Relaxed structures from a DFT study of these cases:
- the vacancy left by removing a top Cu atom (originally bonded to 3 I) and 1 I on CuI(110)
- the etch reaction CuI(s) + HNMe2(g) → Cu(NMe2)(g) + HI(g) of bulk CuI (F-43m)
- a top Cu atom (originally bonded to 3 I) carrying 1 NMe2 (the surface has 1 I fewer) on CuI(110)
- the reaction Cu* + I* + HNMe2(g) → Cu(NMe2)* + HI(g) at a top Cu atom (originally bonded to 3 I) on CuI(110)
- the reaction Cu* + I* + HNMe2(g) → Cu vacancy + Cu(NMe2)(g) + HI(g) at a top Cu atom (originally bonded to 3 I) on CuI(110)
- the reaction Cu* + I* → Cu vacancy + CuI(g) at a top Cu atom (originally bonded to 3 I) on CuI(110)
- the reaction Cu(NMe2)* → Cu vacancy + Cu(NMe2)(g) at a top Cu atom (originally bonded to 3 I) on CuI(110)

They can include metastable forms and reference structures, such as a clean host or a free molecule. Learned potentials proposed many of the starting structures, and made any amorphous part.

A slab (24 Cu and 24 I atoms), relaxed in r2SCAN+rVV10 with the first 12 atoms held:
48
Lattice="12.6817 0 0 4.2272 11.9565 0 0 0 27.5" pbc="T T F"
I 4.222 1.536 6
I 8.449 1.537 6.001
I 12.676 1.537 6
I 4.218 7.516 6.001
I 8.446 7.517 6
I 12.673 7.516 6.001
Cu 2.108 2.527 6.968
Cu 6.334 2.529 6.967
Cu 10.562 2.529 6.968
Cu 6.331 8.509 6.967
Cu 10.558 8.508 6.967
Cu 14.785 8.508 6.967
Cu 4.232 0.247 8.219
Cu 8.454 0.249 8.221
Cu 12.683 0.249 8.22
Cu 4.227 6.224 8.217
Cu 8.453 6.223 8.217
Cu 12.683 6.227 8.221
I 2.111 4.64 8.346
I 6.339 4.641 8.345
I 10.567 4.642 8.345
I 6.341 10.621 8.345
I 10.567 10.619 8.348
I 14.795 10.622 8.346
I 4.225 1.651 10.4
I 8.452 1.656 10.399
I 12.683 1.65 10.401
I 4.225 7.625 10.397
I 8.453 7.626 10.399
I 12.683 7.63 10.4
Cu 2.119 3.24 10.526
Cu 6.336 3.235 10.523
Cu 10.577 3.234 10.521
Cu 6.342 9.206 10.517
Cu 10.569 9.206 10.522
Cu 14.802 9.213 10.521
Cu 4.213 5.514 11.786
Cu 8.441 5.527 11.801
Cu 12.672 5.519 11.787
Cu 4.215 11.498 11.791
Cu 8.441 11.497 11.79
Cu 12.668 11.51 11.795
I 2.102 4.527 12.744
I 6.329 4.528 12.74
I 10.558 4.529 12.737
I 6.329 10.502 12.735
I 10.557 10.507 12.735
I 14.782 10.509 12.737

A slab (2 C, 24 Cu, 6 H, 23 I and 1 N atoms), relaxed in r2SCAN+rVV10 with the first 12 atoms held:
56
Lattice="12.6817 0 0 4.2272 11.9565 0 0 0 27.5" pbc="T T F"
I 4.222 1.536 6
I 8.449 1.537 6.001
I 12.676 1.537 6
I 4.218 7.516 6.001
I 8.446 7.517 6
I 12.673 7.516 6.001
Cu 2.108 2.527 6.968
Cu 6.334 2.529 6.967
Cu 10.562 2.529 6.968
Cu 6.331 8.509 6.967
Cu 10.558 8.508 6.967
Cu 14.785 8.508 6.967
Cu 8.434 6.22 8.218
Cu 12.666 6.238 8.223
I 10.531 10.685 8.235
Cu 8.49 0.233 8.269
Cu 0.702 0.662 8.274
Cu 3.517 0.708 8.277
I 10.559 4.645 8.321
I 6.307 4.653 8.315
Cu 4.217 6.283 8.256
I 14.896 10.667 8.274
I 2.113 4.664 8.352
I 6.358 10.484 8.53
I 8.354 1.754 10.407
I 8.532 7.573 10.419
I 12.607 7.622 10.374
Cu 14.727 9.113 10.374
I 12.732 1.773 10.475
Cu 10.492 3.242 10.504
Cu 5.979 3.383 10.525
I 4.239 7.608 10.469
Cu 13.176 11.154 10.5
I 4.148 1.559 10.575
Cu 2.375 3.462 10.627
Cu 10.742 10.388 10.656
Cu 6.496 9.09 10.798
Cu 4.225 5.216 11.496
Cu 8.468 5.47 11.801
Cu 12.713 5.583 11.828
Cu 4.132 11.587 11.797
Cu 8.459 10.364 12.035
N 10.337 10.411 12.481
I 14.631 10.58 12.561
H 6.173 0.564 12.679
I 10.606 4.517 12.744
H 10.472 8.313 12.744
I 6.344 4.529 12.777
I 2.128 4.649 12.865
I 6.14 10.486 12.916
C 10.671 11.627 13.24
C 10.734 9.234 13.266
H 11.818 9.232 13.445
H 11.746 11.669 13.454
H 10.233 9.237 14.241
H 10.134 11.64 14.197

A slab (2 C, 24 Cu, 6 H, 23 I and 1 N atoms), relaxed in r2SCAN+rVV10 with the first 12 atoms held:
56
Lattice="12.6817 0 0 4.2272 11.9565 0 0 0 27.5" pbc="T T F"
I 4.222 1.536 6
I 8.449 1.537 6.001
I 12.676 1.537 6
I 4.218 7.516 6.001
I 8.446 7.517 6
I 12.673 7.516 6.001
Cu 2.108 2.527 6.968
Cu 6.334 2.529 6.967
Cu 10.562 2.529 6.968
Cu 6.331 8.509 6.967
Cu 10.558 8.508 6.967
Cu 14.785 8.508 6.967
Cu 4.094 0.351 8.249
Cu 8.404 6.225 8.224
Cu 12.632 6.22 8.223
I 10.531 10.696 8.224
Cu 8.457 0.332 8.309
Cu 12.753 0.346 8.275
I 10.528 4.646 8.323
I 2.084 4.652 8.322
I 6.287 4.659 8.304
Cu 4.174 6.264 8.268
I 14.825 10.677 8.265
I 6.318 10.596 8.401
I 12.571 7.654 10.349
I 8.348 1.8 10.444
I 12.699 1.759 10.422
I 8.498 7.641 10.379
I 4.209 7.669 10.426
Cu 14.688 9.146 10.4
I 4.159 1.512 10.526
Cu 10.526 3.264 10.526
Cu 5.905 3.405 10.518
Cu 2.399 3.406 10.559
Cu 6.47 9.21 10.637
Cu 13.153 11.217 10.551
Cu 10.74 10.416 10.653
Cu 4.169 5.245 11.386
Cu 8.409 5.574 11.808
Cu 12.651 5.601 11.793
Cu 4.113 11.588 11.754
Cu 8.453 10.444 11.979
N 10.321 10.455 12.472
I 14.621 10.598 12.579
H 6.178 0.606 12.684
I 6.279 4.607 12.734
I 10.539 4.587 12.739
H 10.424 8.354 12.723
I 2.082 4.639 12.765
I 6.127 10.483 12.846
C 10.659 11.662 13.243
C 10.692 9.267 13.254
H 11.773 9.249 13.449
H 11.731 11.691 13.472
H 10.176 9.272 14.222
H 10.108 11.674 14.191

A slab (2 C, 24 Cu, 6 H, 23 I and 1 N atoms), relaxed in r2SCAN+rVV10 with the first 12 atoms held:
56
Lattice="12.6817 0 0 4.2272 11.9565 0 0 0 27.5" pbc="T T F"
I 4.222 1.536 6
I 8.449 1.537 6.001
I 12.676 1.537 6
I 4.218 7.516 6.001
I 8.446 7.517 6
I 12.673 7.516 6.001
Cu 2.108 2.527 6.968
Cu 6.334 2.529 6.967
Cu 10.562 2.529 6.968
Cu 6.331 8.509 6.967
Cu 10.558 8.508 6.967
Cu 14.785 8.508 6.967
Cu 4.272 0.208 8.206
Cu 8.477 0.217 8.214
Cu 12.713 0.266 8.23
Cu 4.215 6.161 8.181
I 2.052 4.662 8.328
I 6.402 4.71 8.268
Cu 12.482 6.447 8.316
Cu 8.695 6.47 8.309
I 10.578 4.624 8.36
I 6.347 10.594 8.381
I 14.827 10.596 8.373
I 10.592 10.56 8.489
Cu 10.603 7.99 9.417
I 4.183 1.745 10.306
I 8.426 1.747 10.309
I 12.616 1.665 10.409
I 4.255 7.469 10.444
Cu 6.235 3.394 10.481
Cu 10.511 3.335 10.604
Cu 1.891 3.386 10.569
I 8.389 7.522 10.603
I 12.84 7.552 10.584
Cu 15.489 9.606 10.684
Cu 5.556 9.68 10.683
Cu 8.698 5.279 11.74
Cu 12.881 5.261 11.697
Cu 4.462 5.282 11.802
Cu 5.326 0.316 11.914
Cu 4.132 11.454 11.903
Cu 7.949 0 12.038
H 10.523 9.482 12.061
I 14.495 10.771 12.703
I 2.312 4.44 12.846
I 6.561 4.375 12.826
I 6.406 10.784 12.759
I 10.778 4.438 12.882
C 10.53 9.868 13.081
N 10.678 11.325 13.076
H 11.361 9.391 13.62
H 9.592 9.565 13.567
H 6.584 0.954 14.466
C 10.698 11.825 14.456
H 11.533 11.386 15.019
H 9.769 11.57 14.982

A slab (2 C, 24 Cu, 6 H, 23 I and 1 N atoms), relaxed in r2SCAN+rVV10 with the first 12 atoms held:
56
Lattice="12.6817 0 0 4.2272 11.9565 0 0 0 27.5" pbc="T T F"
I 4.222 1.536 6
I 8.449 1.537 6.001
I 12.676 1.537 6
I 4.218 7.516 6.001
I 8.446 7.517 6
I 12.673 7.516 6.001
Cu 2.108 2.527 6.968
Cu 6.334 2.529 6.967
Cu 10.562 2.529 6.968
Cu 6.331 8.509 6.967
Cu 10.558 8.508 6.967
Cu 14.785 8.508 6.967
Cu 4.243 0.22 8.216
Cu 12.718 0.212 8.208
Cu 8.479 0.264 8.229
Cu 12.662 6.161 8.181
I 2.171 4.709 8.269
I 10.5 4.661 8.331
Cu 4.477 6.481 8.314
Cu 8.234 6.46 8.315
I 6.345 4.622 8.363
I 10.594 10.596 8.374
I 14.797 10.595 8.379
I 6.36 10.562 8.486
Cu 6.371 7.994 9.419
I 4.194 1.743 10.314
I 12.632 1.741 10.31
I 8.383 1.663 10.41
I 12.705 7.47 10.442
Cu 2.006 3.388 10.477
Cu 6.284 3.331 10.603
Cu 10.335 3.386 10.573
I 4.158 7.53 10.607
I 8.608 7.553 10.586
Cu 11.25 9.601 10.685
Cu 14 9.686 10.678
Cu 4.466 5.291 11.749
Cu 8.65 5.269 11.711
Cu 12.909 5.293 11.812
Cu 1.093 0.306 11.909
Cu 12.576 11.454 11.903
Cu 7.946 11.947 12.043
H 6.297 9.472 12.077
I 10.261 10.765 12.707
I 2.328 4.376 12.822
I 10.761 4.44 12.85
I 14.847 10.778 12.761
I 6.544 4.436 12.882
C 6.293 9.865 13.094
N 6.442 11.322 13.08
H 7.117 9.392 13.647
H 5.35 9.564 13.571
H 2.329 0.962 14.459
C 6.446 11.833 14.457
H 7.277 11.399 15.03
H 5.513 11.578 14.976

A slab (23 Cu and 23 I atoms), relaxed in r2SCAN+rVV10 with the first 12 atoms held:
46
Lattice="12.6817 0 0 4.2272 11.9565 0 0 0 27.5" pbc="T T F"
I 4.222 1.536 6
I 8.449 1.537 6.001
I 12.676 1.537 6
I 4.218 7.516 6.001
I 8.446 7.517 6
I 12.673 7.516 6.001
Cu 2.108 2.527 6.968
Cu 6.334 2.529 6.967
Cu 10.562 2.529 6.968
Cu 6.331 8.509 6.967
Cu 10.558 8.508 6.967
Cu 14.785 8.508 6.967
Cu 8.456 11.608 7.655
Cu 8.481 0.337 8.245
Cu 12.621 0.285 8.241
Cu 12.672 6.15 8.174
I 2.153 4.633 8.334
I 6.322 4.645 8.336
I 10.518 4.645 8.344
Cu 4.242 6.326 8.273
Cu 8.42 6.288 8.273
I 6.268 10.603 8.381
I 10.634 10.58 8.395
I 14.771 10.598 8.384
I 12.441 1.708 10.388
I 12.719 7.531 10.383
I 4.224 7.707 10.434
I 8.499 7.737 10.401
Cu 1.406 3.627 10.547
Cu 7.303 3.724 10.511
I 8.385 1.439 10.552
Cu 10.002 3.446 10.598
Cu 14.665 9.275 10.636
Cu 10.762 9.227 10.696
Cu 6.329 9.26 10.688
Cu 8.621 5.543 11.66
Cu 4.321 11.605 11.834
Cu 12.822 5.476 11.873
Cu 4.326 5.664 11.879
Cu 12.73 10.45 11.907
I 6.523 10.825 12.637
I 6.453 4.641 12.73
I 2.285 4.465 12.751
I 10.66 4.581 12.814
I 10.443 10.601 12.774
I 15.01 10.441 12.882

A molecule (2 C, 1 Cu, 6 H and 1 N atoms), relaxed in r2SCAN+rVV10:
10
pbc="F F F"
Cu -0.785 -1.678 1.322
N -0.092 -0.161 0.657
C -1.02 0.63 -0.133
C 1.158 -0.334 -0.063
H -1.234 0.218 -1.132
H -0.58 1.627 -0.289
H -1.964 0.762 0.396
H 1.05 -0.793 -1.059
H 1.86 -0.931 0.519
H 1.608 0.659 -0.218

A slab (23 Cu and 23 I atoms), relaxed in r2SCAN+rVV10 with the first 12 atoms held:
46
Lattice="12.6817 0 0 4.2272 11.9565 0 0 0 27.5" pbc="T T F"
I 4.222 1.536 6
I 8.449 1.537 6.001
I 12.676 1.537 6
I 4.218 7.516 6.001
I 8.446 7.517 6
I 12.673 7.516 6.001
Cu 2.108 2.527 6.968
Cu 6.334 2.529 6.967
Cu 10.562 2.529 6.968
Cu 6.331 8.509 6.967
Cu 10.558 8.508 6.967
Cu 14.785 8.508 6.967
Cu 0.116 0.188 8.192
Cu 8.384 0.249 8.237
Cu 4.202 6.169 8.214
I 2.009 4.684 8.291
I 6.409 4.699 8.285
Cu 9.175 6.72 8.317
Cu 11.934 6.713 8.322
I 6.412 10.604 8.327
I 14.795 10.645 8.284
I 10.484 10.697 8.252
Cu 4.225 2.737 8.367
I 10.556 4.511 8.516
Cu 10.563 8.522 9.561
I 12.79 1.572 10.409
Cu 5.546 3.538 10.399
Cu 2.935 3.567 10.407
I 4.172 7.649 10.369
I 8.35 1.5 10.492
I 12.781 7.724 10.542
I 4.213 1.352 10.568
I 8.359 7.684 10.552
Cu 5.925 9.583 10.598
Cu 15.18 9.712 10.627
Cu 10.523 2.888 10.654
Cu 10.57 0.356 11.13
Cu 4.239 5.457 11.664
Cu 8.523 5.54 11.846
Cu 4.256 11.265 11.786
Cu 12.646 5.588 11.852
I 10.594 4.444 12.74
I 2.1 4.515 12.664
I 6.368 4.503 12.656
I 6.388 10.508 12.87
I 14.713 10.528 12.972

A slab (23 Cu and 23 I atoms), relaxed in r2SCAN+rVV10 with the first 12 atoms held:
46
Lattice="12.6817 0 0 4.2272 11.9565 0 0 0 27.5" pbc="T T F"
I 4.222 1.536 6
I 8.449 1.537 6.001
I 12.676 1.537 6
I 4.218 7.516 6.001
I 8.446 7.517 6
I 12.673 7.516 6.001
Cu 2.108 2.527 6.968
Cu 6.334 2.529 6.967
Cu 10.562 2.529 6.968
Cu 6.331 8.509 6.967
Cu 10.558 8.508 6.967
Cu 14.785 8.508 6.967
Cu 0.104 0.281 8.221
Cu 4.221 6.098 8.205
Cu 4.22 0.411 8.279
Cu 8.505 0.377 8.274
I 2.038 4.656 8.317
I 6.412 4.67 8.309
Cu 9.125 6.659 8.315
Cu 11.986 6.676 8.324
I 10.578 10.706 8.28
I 14.824 10.654 8.29
I 6.391 10.614 8.351
I 10.572 4.504 8.526
Cu 10.549 8.457 9.534
I 4.18 7.674 10.334
I 12.827 1.574 10.465
Cu 2.947 3.675 10.482
Cu 5.597 3.666 10.492
I 8.341 7.701 10.539
I 12.789 7.754 10.529
I 4.259 1.492 10.579
I 8.382 1.512 10.558
Cu 15.178 9.714 10.636
Cu 10.563 2.893 10.678
Cu 5.977 9.522 10.652
Cu 10.608 0.355 11.162
Cu 4.262 5.533 11.708
Cu 4.277 11.231 11.814
Cu 8.516 5.582 11.882
Cu 12.688 5.627 11.862
I 10.615 4.499 12.726
I 2.128 4.598 12.743
I 6.375 4.595 12.762
I 6.434 10.532 12.885
I 14.735 10.505 12.992

A slab (23 Cu and 23 I atoms), relaxed in r2SCAN+rVV10 with the first 12 atoms held:
46
Lattice="12.6817 0 0 4.2272 11.9565 0 0 0 27.5" pbc="T T F"
I 4.222 1.536 6
I 8.449 1.537 6.001
I 12.676 1.537 6
I 4.218 7.516 6.001
I 8.446 7.517 6
I 12.673 7.516 6.001
Cu 2.108 2.527 6.968
Cu 6.334 2.529 6.967
Cu 10.562 2.529 6.968
Cu 6.331 8.509 6.967
Cu 10.558 8.508 6.967
Cu 14.785 8.508 6.967
Cu 0.159 0.197 8.201
Cu 8.375 0.161 8.178
I 2.167 4.729 8.239
Cu 12.624 6.249 8.244
I 6.427 4.69 8.304
Cu 4.737 6.709 8.344
I 6.477 10.627 8.311
I 14.829 10.647 8.267
Cu 4.208 2.361 8.42
I 10.536 4.662 8.362
Cu 8.42 6.58 8.369
I 10.536 10.583 8.362
Cu 6.485 8.3 9.464
I 8.355 1.636 10.335
Cu 2.889 3.438 10.317
Cu 5.523 3.444 10.348
I 12.811 1.572 10.382
Cu 10.633 2.985 10.412
I 12.804 7.643 10.427
I 8.664 7.706 10.63
I 4.23 7.754 10.589
Cu 11.097 9.611 10.649
Cu 14.358 9.807 10.62
I 4.234 1.266 10.702
Cu 10.585 0.456 11.053
Cu 4.25 5.403 11.548
Cu 8.516 5.501 11.819
Cu 12.686 5.548 11.838
Cu 12.683 11.39 11.784
I 10.617 4.391 12.642
I 2.14 4.457 12.598
I 6.373 4.453 12.591
I 10.594 10.576 12.9
I 14.934 10.655 12.926
